Relaxed surfaces of IrSi (P213)

Miller indices refer to the conventional cell with roughly a = 4.7 Å. A slab's termination, or an adsorbate's site, needn't be the most stable one. Unless it was free, the lattice is the bulk crystal's, which may come from another functional.

A (100) slab (12 Ir and 12 Si atoms), relaxed in r2SCAN:
24
Lattice="4.7322 0 0 0 4.7322 0 0 0 26.997" pbc="T T F"
Ir 0.794 0.765 7.315
Si 1.581 3.064 7.292
Si 3.129 0.797 7.871
Ir 3.926 3.146 8.049
Si 0.758 1.609 9.538
Ir 1.582 3.94 9.593
Ir 3.146 1.551 10.325
Si 3.972 3.98 10.361
Ir 0.808 0.805 11.94
Si 1.616 3.126 11.904
Si 3.138 0.755 12.733
Ir 3.943 3.159 12.69
Si 0.772 1.611 14.264
Ir 1.577 3.94 14.307
Ir 3.174 1.561 15.057
Si 3.982 3.972 15.093
Si 1.606 3.118 16.636
Ir 0.779 0.815 16.672
Ir 3.948 3.159 17.404
Si 3.124 0.757 17.459
Ir 1.56 3.953 18.948
Si 0.763 1.569 19.126
Ir 3.16 1.601 19.682
Si 3.947 4.035 19.705

A (110) slab (16 Ir and 16 Si atoms), relaxed in r2SCAN:
32
Lattice="4.7322 0 0 0 6.6924 0 0 0 27.2287" pbc="T T F"
Si 1.69 1.676 7.254
Si 0.661 5.716 7.635
Ir 4.083 1.079 7.841
Ir 0.715 3.503 8.546
Ir 2.881 5.317 8.46
Si 3.113 2.995 9.037
Ir 1.628 0.924 9.589
Si 3.995 0.12 10.037
Si 1.577 5.031 10.431
Ir 3.984 4.404 10.991
Si 0.674 2.267 11.205
Ir 3.189 1.562 11.857
Ir 0.833 6.589 12.247
Ir 1.653 3.86 12.657
Si 3.199 6.018 12.749
Si 4.003 3.377 13.334
Si 1.637 1.642 13.895
Si 0.833 5.694 14.48
Ir 4.019 1.159 14.571
Ir 3.199 5.122 14.981
Ir 0.823 3.457 15.371
Si 3.04 2.752 16.023
Ir 1.618 0.615 16.238
Si 3.943 6.681 16.797
Si 1.629 4.899 17.191
Ir 3.994 4.095 17.639
Si 0.747 2.024 18.192
Ir 3.081 1.516 18.683
Ir 0.515 6.395 18.768
Ir 1.717 3.94 19.387
Si 3.027 5.996 19.594
Si 4.056 3.343 19.975

A (410) slab (36 Ir and 36 Si atoms), relaxed in r2SCAN:
72
Lattice="4.7322 0 0 0 19.5115 0 0 0 23.9545" pbc="T T F"
Si 1.74 0.094 7.327
Ir 0.68 9.781 7.352
Si 3.02 9.019 7.483
Si 0.645 12.245 7.496
Ir 4.04 18.852 7.513
Si 4.021 1.793 7.571
Ir 1.681 2.573 7.668
Ir 2.998 11.467 7.862
Si 3.075 4.503 8.307
Ir 0.699 5.187 8.332
Si 1.659 15.022 8.295
Si 0.75 7.637 8.433
Ir 4.004 14.167 8.44
Si 3.993 16.6 8.561
Ir 1.633 17.427 8.585
Ir 3.086 6.931 8.772
Si 1.588 10.326 9.506
Ir 0.829 0.584 9.568
Si 0.705 3.117 9.728
Si 3.179 19.281 9.669
Ir 3.953 9.515 9.773
Ir 1.598 12.952 9.752
Si 4.026 12.05 9.933
Ir 3.193 2.224 10.007
Si 1.557 5.755 10.523
Ir 0.755 15.5 10.63
Ir 3.905 5.004 10.812
Ir 1.521 8.189 10.83
Si 3.157 14.73 10.764
Si 0.8 17.997 10.847
Ir 3.216 17.209 10.963
Si 3.939 7.419 11.081
Si 1.645 1.135 11.772
Ir 0.834 10.894 11.81
Ir 1.586 3.69 11.903
Si 3.111 10.101 11.953
Si 0.745 13.428 12.002
Ir 3.952 0.327 12.052
Ir 3.201 12.634 12.145
Si 4.011 2.882 12.183
Si 1.573 16.109 12.873
Ir 0.85 6.319 12.992
Si 3.166 5.531 13.108
Ir 3.887 15.34 13.125
Ir 1.539 18.525 13.142
Si 0.791 8.799 13.19
Ir 3.121 8.028 13.325
Si 3.924 17.774 13.432
Ir 0.827 1.793 13.947
Si 1.659 11.478 14.022
Si 3.071 0.9 14.227
Ir 3.964 10.577 14.203
Ir 1.587 14.013 14.182
Si 0.813 4.248 14.285
Ir 3.196 3.433 14.387
Si 3.954 13.203 14.449
Ir 0.72 16.597 15.183
Ir 3.999 6.101 15.369
Si 1.626 6.929 15.393
Ir 1.638 9.362 15.514
Si 3.116 15.892 15.521
Ir 3.065 18.342 15.623
Si 0.709 19.025 15.647
Si 4.025 8.507 15.66
Ir 0.632 12.061 16.093
Ir 4.047 1.444 16.287
Si 1.655 2.224 16.383
Ir 1.674 4.677 16.442
Si 3.011 11.283 16.458
Si 0.654 14.509 16.472
Si 4.106 3.923 16.627
Ir 3.046 13.748 16.602

A (210) slab (20 Ir and 20 Si atoms), relaxed in r2SCAN:
40
Lattice="4.7322 0 0 0 10.5816 0 0 0 23.4984" pbc="T T F"
Si 0.64 4.238 7.246
Ir 1.712 9.676 7.41
Si 3.045 1.134 7.52
Ir 0.638 1.8 7.525
Si 1.713 7.199 7.501
Si 4.06 8.838 7.483
Ir 2.989 3.568 7.725
Ir 4.041 6.365 7.798
Si 0.687 0.061 9.285
Ir 1.601 5.404 9.307
Si 1.556 2.814 9.557
Si 4.019 4.591 9.66
Ir 0.771 8.08 9.651
Ir 3.197 9.788 9.766
Si 3.192 7.347 9.949
Ir 3.933 2.134 10.026
Ir 1.584 1.039 11.31
Si 0.773 6.373 11.441
Ir 3.22 5.649 11.722
Si 1.597 9.153 11.704
Si 3.963 0.37 11.794
Ir 0.854 3.874 11.777
Si 3.14 3.151 12.057
Ir 3.95 8.485 12.188
Si 0.826 2.176 13.55
Ir 1.567 7.389 13.473
Ir 0.831 10.317 13.732
Ir 3.137 1.444 13.848
Si 1.653 4.932 13.838
Si 3.922 6.71 13.942
Ir 3.967 4.119 14.192
Si 3.054 9.462 14.214
Ir 1.675 3.159 15.7
Ir 0.623 5.955 15.773
Si 1.694 0.686 16.016
Si 4.079 2.325 15.997
Ir 3.004 7.723 15.974
Si 0.679 8.389 15.978
Ir 4.079 10.429 16.088
Si 3.006 5.286 16.252
